Relaxed structures from a DFT study of Ta(NMe2)5 adsorbed on fluorinated monoclinic HfO2(-111), with 18.3 F per nm²

They can include metastable forms and reference structures, such as a clean host or a free molecule. Learned potentials proposed many of the starting structures, and made any amorphous part.

A slab (C10F48H30Hf36N5O48Ta), relaxed in r2SCAN+rVV10 with the first 48 atoms held:
178
Lattice="11.8704 0 0 -4.9449 11.0328 0 0 0 35" pbc="T T F"
F 9.338 1.95 5.002
F 3.736 5.632 5
F -1.868 9.308 5
F 0.893 5.012 5.549
F 6.496 1.331 5.55
F 7.156 8.689 5.55
F 2.478 2.905 5.79
F 8.741 6.584 5.793
F 3.136 10.257 5.793
F -0.059 2.375 5.91
F 6.208 6.051 5.912
F 0.603 9.726 5.913
F 7.902 3.656 6.112
F 2.297 7.333 6.113
F -3.308 11.009 6.113
F 10.588 0.273 6.436
F 4.982 3.952 6.436
F -0.624 7.63 6.437
O 4.238 0.622 6.831
Hf 9.644 2.478 6.787
O -1.368 4.301 6.831
Hf 4.039 6.155 6.787
O 4.898 7.978 6.832
Hf -1.566 9.832 6.787
Hf 6.326 0.195 7.047
Hf 0.721 3.875 7.045
Hf 6.986 7.552 7.046
Hf 3.796 2.488 7.232
Hf -1.809 6.166 7.234
Hf 4.457 9.844 7.234
F 8.348 0.873 7.5
F 2.743 4.551 7.499
F -2.862 8.229 7.502
Hf 0.484 0.349 7.714
Hf 6.749 4.027 7.713
Hf 1.143 7.705 7.713
F 1.806 2.053 7.871
O 5.873 2.157 7.941
F 8.072 5.729 7.873
O 0.267 5.835 7.941
F 2.467 9.407 7.875
O 6.533 9.512 7.942
O -0.677 2.062 8.205
O 5.588 5.74 8.205
O -0.017 9.419 8.206
O 8.494 3.226 8.455
O 2.889 6.904 8.455
O -2.716 10.583 8.455
O 3.791 2.922 9.182
O -1.797 6.538 9.175
O 4.478 10.281 9.156
O 6.56 0.214 9.469
O 0.973 3.846 9.496
O 7.284 7.567 9.469
O 0.223 0.235 9.785
O 6.474 3.945 9.817
O 0.866 7.612 9.818
Hf 5.444 2.002 10.116
Hf -0.075 5.621 10.095
Hf 6.163 9.318 10.087
O 4.872 7.774 10.191
O 4.174 0.431 10.308
Hf -0.326 2.231 10.303
Hf 5.973 6.002 10.284
Hf 0.357 9.68 10.32
O 9.559 1.693 10.493
Hf 8.514 3.506 10.516
O -1.353 4.04 10.477
O 4.044 5.364 10.54
Hf 2.926 7.145 10.501
Hf -2.701 10.839 10.531
O -1.583 9.057 10.564
Hf 8.319 0.113 10.652
Hf -2.851 7.473 10.699
Hf 2.746 3.803 10.77
O 1.741 1.894 11.043
O 8.038 5.563 10.981
O 2.411 9.234 10.969
O 7.178 1.925 11.319
O 1.668 5.583 11.303
O -3.982 9.273 11.359
O -1.147 6.536 11.594
O 5.094 10.19 11.6
O 4.435 2.877 11.708
O -0.404 1.397 12.296
O 6.03 6.338 12.336
O 0.497 10.094 12.376
O 3.379 7.49 12.514
O 8.531 3.682 12.605
O -2.424 10.954 12.698
O 8.073 0.081 12.802
O -3.168 7.271 12.836
O 2.281 3.604 12.934
F 0.875 7.473 12.933
Hf 7.713 5.469 13.111
Hf 2.26 9.158 13.071
Hf 1.389 1.692 13.165
F -0.002 4.951 13.257
Hf 10.259 0.037 13.389
Hf 7.623 2.046 13.448
F 6.269 3.803 13.417
F 6.336 8.718 13.526
F 5.565 1.423 13.642
Hf -1.127 6.77 13.552
Hf 4.254 3.358 13.734
Hf -3.402 9.179 13.68
O 3.966 5.319 13.837
Hf 1.888 5.629 13.811
O -1.356 8.723 13.843
Hf 4.875 7.149 13.969
O 9.514 1.732 14.1
F 4.082 9.287 14.13
Hf -0.636 10.648 14.112
F -4.588 10.89 14.091
F 3.219 1.643 14.336
F -2.474 5.523 14.45
F 0.526 2.343 14.742
F 6.603 6.012 14.716
F 1.133 9.544 14.712
F 2.662 7.317 14.782
F 0.225 6.521 15.053
F -2.454 10.42 15.133
F 8.012 3.206 15.242
F 7.434 0.834 15.308
F 8.14 8.227 15.31
F 1.972 4.595 15.4
F 5.23 10.948 15.528
F 4.804 3.263 15.568
F 5.011 7.565 15.844
F 4.771 0.182 15.9
Hf 9.147 1.637 16.19
H 3.559 9.301 16.575
H 6.607 3.758 16.871
H 2.109 10.255 16.899
H 6.139 2.093 17.118
F 10.737 2.235 17.069
C 3.029 9.875 17.338
H 5.713 9.975 17.343
H 8.518 4.63 17.437
C 6.641 2.939 17.584
N 3.905 10.983 17.807
N 8.051 2.623 17.933
H 5.597 0.072 17.993
H 2.804 9.193 18.166
C 5.205 10.382 18.215
C 8.669 3.926 18.264
H 9.735 3.838 18.438
H 6.081 3.241 18.475
H 4.468 1.284 18.554
H 10.804 0.1 18.666
C 5.158 0.504 18.89
H 5.029 9.57 18.922
H 10.817 2.222 19.196
H 8.194 4.359 19.154
H -0.362 10.755 19.401
Ta 8.071 0.954 19.456
N 6.164 1.057 19.788
C 10.63 2.351 20.261
H 1.306 9.658 20.434
H -1.082 3.409 20.498
N 9.285 1.938 20.634
H 2.535 8.398 20.588
N 3.269 10.38 20.705
H -0.497 1.766 20.821
H 4.788 2.291 20.767
C 2.23 9.392 20.944
C 5.581 1.575 21.009
H 4.808 8.982 21.121
H 5.285 10.678 21.25
C 4.466 9.981 21.424
H 5.141 0.767 21.608
H 6.322 2.095 21.615
H 2.022 9.295 22.02
C 9.051 2.114 22.056
H 8.923 3.174 22.305
H 8.166 1.565 22.377
H 4.271 9.934 22.506
H 9.903 1.734 22.633

A slab (C10F48H30Hf36N5O48Ta), relaxed in r2SCAN+rVV10 with the first 48 atoms held:
178
Lattice="11.8704 0 0 -4.9449 11.0328 0 0 0 35" pbc="T T F"
F 9.338 1.95 5.002
F 3.736 5.632 5
F -1.868 9.308 5
F 0.893 5.012 5.549
F 6.496 1.331 5.55
F 7.156 8.689 5.55
F 2.478 2.905 5.79
F 8.741 6.584 5.793
F 3.136 10.257 5.793
F -0.059 2.375 5.91
F 6.208 6.051 5.912
F 0.603 9.726 5.913
F 7.902 3.656 6.112
F 2.297 7.333 6.113
F -3.308 11.009 6.113
F 10.588 0.273 6.436
F 4.982 3.952 6.436
F -0.624 7.63 6.437
O 4.238 0.622 6.831
Hf 9.644 2.478 6.787
O -1.368 4.301 6.831
Hf 4.039 6.155 6.787
O 4.898 7.978 6.832
Hf -1.566 9.832 6.787
Hf 6.326 0.195 7.047
Hf 0.721 3.875 7.045
Hf 6.986 7.552 7.046
Hf 3.796 2.488 7.232
Hf -1.809 6.166 7.234
Hf 4.457 9.844 7.234
F 8.348 0.873 7.5
F 2.743 4.551 7.499
F -2.862 8.229 7.502
Hf 0.484 0.349 7.714
Hf 6.749 4.027 7.713
Hf 1.143 7.705 7.713
F 1.806 2.053 7.871
O 5.873 2.157 7.941
F 8.072 5.729 7.873
O 0.267 5.835 7.941
F 2.467 9.407 7.875
O 6.533 9.512 7.942
O -0.677 2.062 8.205
O 5.588 5.74 8.205
O -0.017 9.419 8.206
O 8.494 3.226 8.455
O 2.889 6.904 8.455
O -2.716 10.583 8.455
O 3.82 2.88 9.168
O -1.793 6.597 9.166
O 4.467 10.293 9.181
O 6.607 0.19 9.537
O 1.01 3.885 9.459
O 7.245 7.566 9.465
O 0.212 0.262 9.819
O 6.48 3.927 9.821
O 0.88 7.599 9.813
Hf 5.538 1.959 10.11
Hf -0.101 5.655 10.092
Hf 6.121 9.349 10.112
O -1.39 4.108 10.208
Hf -0.29 2.325 10.281
Hf 5.969 5.998 10.299
O 4.858 7.772 10.267
Hf 0.366 9.643 10.329
O 4.22 0.41 10.369
O 9.654 1.693 10.541
Hf 8.542 3.475 10.518
O 4.026 5.358 10.537
Hf 2.928 7.146 10.499
O -1.633 9.048 10.501
Hf -2.68 10.845 10.504
Hf 2.756 3.785 10.68
Hf -2.872 7.472 10.67
Hf 8.378 0.123 10.782
O 1.76 1.865 10.989
O 7.996 5.561 10.975
O 2.492 9.188 10.983
O 7.296 1.918 11.347
O 1.62 5.558 11.347
O -4.013 9.257 11.315
O 4.447 2.87 11.61
O -1.141 6.577 11.639
O 5.094 10.197 11.706
O -0.266 2.647 12.344
O 0.33 9.466 12.317
O 6.028 6.338 12.373
O 9.04 3.926 12.542
O 3.23 7.263 12.63
O -2.615 11.018 12.663
O 2.403 3.588 12.814
O -3.205 7.356 12.862
F 6.452 3.743 13
O 2.93 10.902 12.954
Hf 1.421 1.778 13.095
Hf 7.747 5.442 13.082
Hf 2.05 9.037 13.055
F 5.533 1.26 13.207
F 0.009 0.102 13.309
F 0.863 7.208 13.343
Hf -3.489 9.384 13.457
Hf 4.427 3.085 13.574
F -0.142 5.03 13.578
Hf 2.12 5.5 13.591
Hf -1.212 7.013 13.601
F 6.268 8.695 13.662
O 9.493 1.552 13.797
Hf 4.966 10.642 13.753
Hf 7.393 1.802 13.876
O 4.163 5.039 13.915
Hf -1.468 3.333 14.01
Hf 4.882 6.963 14.1
O -1.68 8.846 14.258
F 3.886 8.98 14.319
F 3.029 1.901 14.477
F -2.435 5.614 14.454
F 0.288 2.234 14.713
F 6.708 5.947 14.739
F 8.223 3.451 14.802
F 2.876 6.838 14.992
F 1.265 9.149 14.974
F 5.76 2.746 15.082
F 1.708 4.579 15.221
F -3.893 9.853 15.267
F 4.607 0.048 15.414
F 7.454 0.705 15.427
F -0.383 7.107 15.468
F 5.452 10.663 15.597
F -1.302 3.771 15.866
F 5.19 7.435 15.927
Hf -0.546 9.282 16.04
H -2.95 10.744 16.757
H 2.991 1.151 16.903
H 1.85 6.892 16.989
F -2.103 8.326 17.037
H 2.533 8.873 17.193
C 2.633 0.267 17.436
H -2.304 6.14 17.419
H 1.516 10.286 17.354
H 0.296 6.285 17.541
C 1.075 7.009 17.747
N 0.548 8.392 17.736
H -4.182 9.57 17.659
H 5.116 1.121 17.785
C 1.721 9.301 17.785
N -1.158 10.502 17.893
H -1.242 4.909 18.103
H 2.023 0.591 18.286
C -1.993 5.668 18.347
C 4.682 0.451 18.537
H 1.522 6.777 18.723
H 6.715 8.514 18.662
C 7.425 9.349 18.686
H 9.013 5.146 18.777
H 2.093 9.463 18.802
Ta -1.375 8.621 19.04
H 6.907 10.217 19.112
H 0.539 11.014 19.097
H 4.101 1.064 19.236
N -1.477 6.645 19.301
N -3.282 8.981 19.482
H -0.184 5.283 20.263
H 7.622 7.362 20.443
H 1.215 8.089 20.401
C -1.021 5.956 20.497
C 8.146 8.293 20.694
N -0.547 9.203 20.727
H -1.827 5.337 20.913
C 0.808 8.825 21.096
H 1.473 9.697 21.108
H -0.7 6.656 21.267
H 7.456 8.935 21.256
H -2.89 8.046 21.352
H -2.104 10.45 21.377
H 4.472 0.028 21.711
C -1.097 10.16 21.672
H 0.821 8.384 22.101
H -1.127 9.732 22.683

A slab (C10F48H30Hf36N5O48Ta), relaxed in r2SCAN+rVV10 with the first 48 atoms held:
178
Lattice="11.8704 0 0 -4.9449 11.0328 0 0 0 35" pbc="T T F"
F 9.338 1.95 5.002
F 3.736 5.632 5
F -1.868 9.308 5
F 0.893 5.012 5.549
F 6.496 1.331 5.55
F 7.156 8.689 5.55
F 2.478 2.905 5.79
F 8.741 6.584 5.793
F 3.136 10.257 5.793
F -0.059 2.375 5.91
F 6.208 6.051 5.912
F 0.603 9.726 5.913
F 7.902 3.656 6.112
F 2.297 7.333 6.113
F -3.308 11.009 6.113
F 10.588 0.273 6.436
F 4.982 3.952 6.436
F -0.624 7.63 6.437
O 4.238 0.622 6.831
Hf 9.644 2.478 6.787
O -1.368 4.301 6.831
Hf 4.039 6.155 6.787
O 4.898 7.978 6.832
Hf -1.566 9.832 6.787
Hf 6.326 0.195 7.047
Hf 0.721 3.875 7.045
Hf 6.986 7.552 7.046
Hf 3.796 2.488 7.232
Hf -1.809 6.166 7.234
Hf 4.457 9.844 7.234
F 8.348 0.873 7.5
F 2.743 4.551 7.499
F -2.862 8.229 7.502
Hf 0.484 0.349 7.714
Hf 6.749 4.027 7.713
Hf 1.143 7.705 7.713
F 1.806 2.053 7.871
O 5.873 2.157 7.941
F 8.072 5.729 7.873
O 0.267 5.835 7.941
F 2.467 9.407 7.875
O 6.533 9.512 7.942
O -0.677 2.062 8.205
O 5.588 5.74 8.205
O -0.017 9.419 8.206
O 8.494 3.226 8.455
O 2.889 6.904 8.455
O -2.716 10.583 8.455
O 3.81 2.92 9.189
O -1.787 6.574 9.171
O 4.468 10.251 9.17
O 6.585 0.214 9.475
O 1.011 3.878 9.526
O 7.269 7.57 9.465
O 0.224 0.244 9.81
O 6.479 3.931 9.827
O 0.867 7.596 9.822
Hf 5.475 1.995 10.125
Hf -0.08 5.637 10.106
Hf 6.168 9.327 10.083
O 4.197 0.424 10.293
Hf -0.291 2.298 10.286
O -1.39 4.092 10.336
Hf 5.971 5.993 10.294
O 4.876 7.781 10.259
Hf 0.354 9.675 10.306
O 9.572 1.687 10.465
Hf 8.53 3.488 10.52
O 4.033 5.365 10.527
Hf 2.931 7.144 10.518
Hf -2.683 10.839 10.517
O -1.591 9.044 10.558
Hf 8.338 0.12 10.674
Hf -2.859 7.461 10.694
Hf 2.773 3.784 10.784
O 1.846 1.836 10.998
O 8.018 5.566 10.983
O 2.381 9.218 10.977
O 7.198 1.879 11.365
O 1.674 5.58 11.374
O -4.005 9.249 11.377
O -1.174 6.531 11.616
O 5.151 10.257 11.635
O 4.479 2.884 11.728
O -0.322 2.159 12.243
O 5.975 6.238 12.367
O 0.392 10.016 12.377
O 8.561 3.681 12.598
O 3.359 7.521 12.574
O -2.458 10.968 12.672
O -3.223 7.266 12.841
O 3.041 10.972 12.818
O 2.274 3.547 12.933
F 0.815 7.412 12.977
Hf 1.309 1.732 13.093
Hf 7.693 5.431 13.113
Hf 2.099 9.112 13.082
F -0.097 4.916 13.276
Hf 7.725 1.984 13.522
F 5.538 1.337 13.649
F 6.347 3.697 13.561
Hf -1.19 6.779 13.578
F 6.089 8.687 13.562
Hf -3.493 9.199 13.598
Hf 4.987 10.611 13.573
F -4.801 10.931 13.647
O 9.694 1.506 13.838
Hf 4.294 3.251 13.769
O 3.915 5.192 13.841
Hf 1.817 5.526 13.768
O -1.475 8.732 13.913
Hf 4.785 6.984 14.046
Hf -0.745 10.651 14.135
F 3.142 1.656 14.383
F 3.776 9.213 14.445
F 9.343 5.566 14.492
F 6.579 5.956 14.734
F 1.02 9.537 14.736
F 0.192 2.205 14.839
F 2.62 7.071 14.851
F -2.707 10.516 15.049
F 8.53 3.204 15.13
F 0.142 6.472 15.075
F 7.592 0.927 15.214
F 7.898 8.344 15.244
F 1.811 4.42 15.333
F 4.888 3.195 15.599
F 5.345 10.971 15.671
Hf 10.154 2.007 15.833
F 4.564 0.112 15.938
F 4.962 7.444 15.891
H 1.739 1.595 16.719
H 6.961 2.339 16.905
F -1.406 3.744 16.863
H 1.053 3.19 17.001
H -4.345 10.692 17.033
H 0.297 5.051 17.096
H 7.892 3.776 17.331
H 7.673 0.224 17.439
C 1.101 2.179 17.389
N -0.24 1.552 17.495
C 7.667 2.753 17.624
N 8.898 1.923 17.678
C 0.045 0.148 17.839
H 6.074 10.595 18.017
C 8.44 0.591 18.126
C 0.368 5.425 18.108
H -0.119 6.407 18.142
H 4.3 10.896 18.146
H 1.427 5.568 18.348
H 1.592 2.193 18.371
H 7.195 2.758 18.609
H 0.67 0.11 18.739
H 8.963 5.36 18.805
Ta 10.506 2.901 18.931
H 7.985 0.658 19.124
N -0.242 4.524 19.078
H 7.396 4.86 19.448
C 8.463 4.944 19.683
N 9.047 3.667 20.072
H 9.756 0.323 20.27
N -0.615 1.81 20.393
C -0.177 5.149 20.4
H -0.688 6.119 20.386
H 8.569 5.664 20.506
H 6.427 10.742 20.642
H 0.869 5.33 20.672
C 10.678 0.541 20.807
H 1.113 2.956 20.759
H 1.311 1.216 20.995
H 7.31 2.914 21.018
C 0.619 2.058 21.12
C 8.37 3.123 21.225
H -0.634 4.528 21.168
H 8.841 2.199 21.555
H 10.441 0.569 21.879
H 8.397 3.838 22.06
H 0.422 2.168 22.196
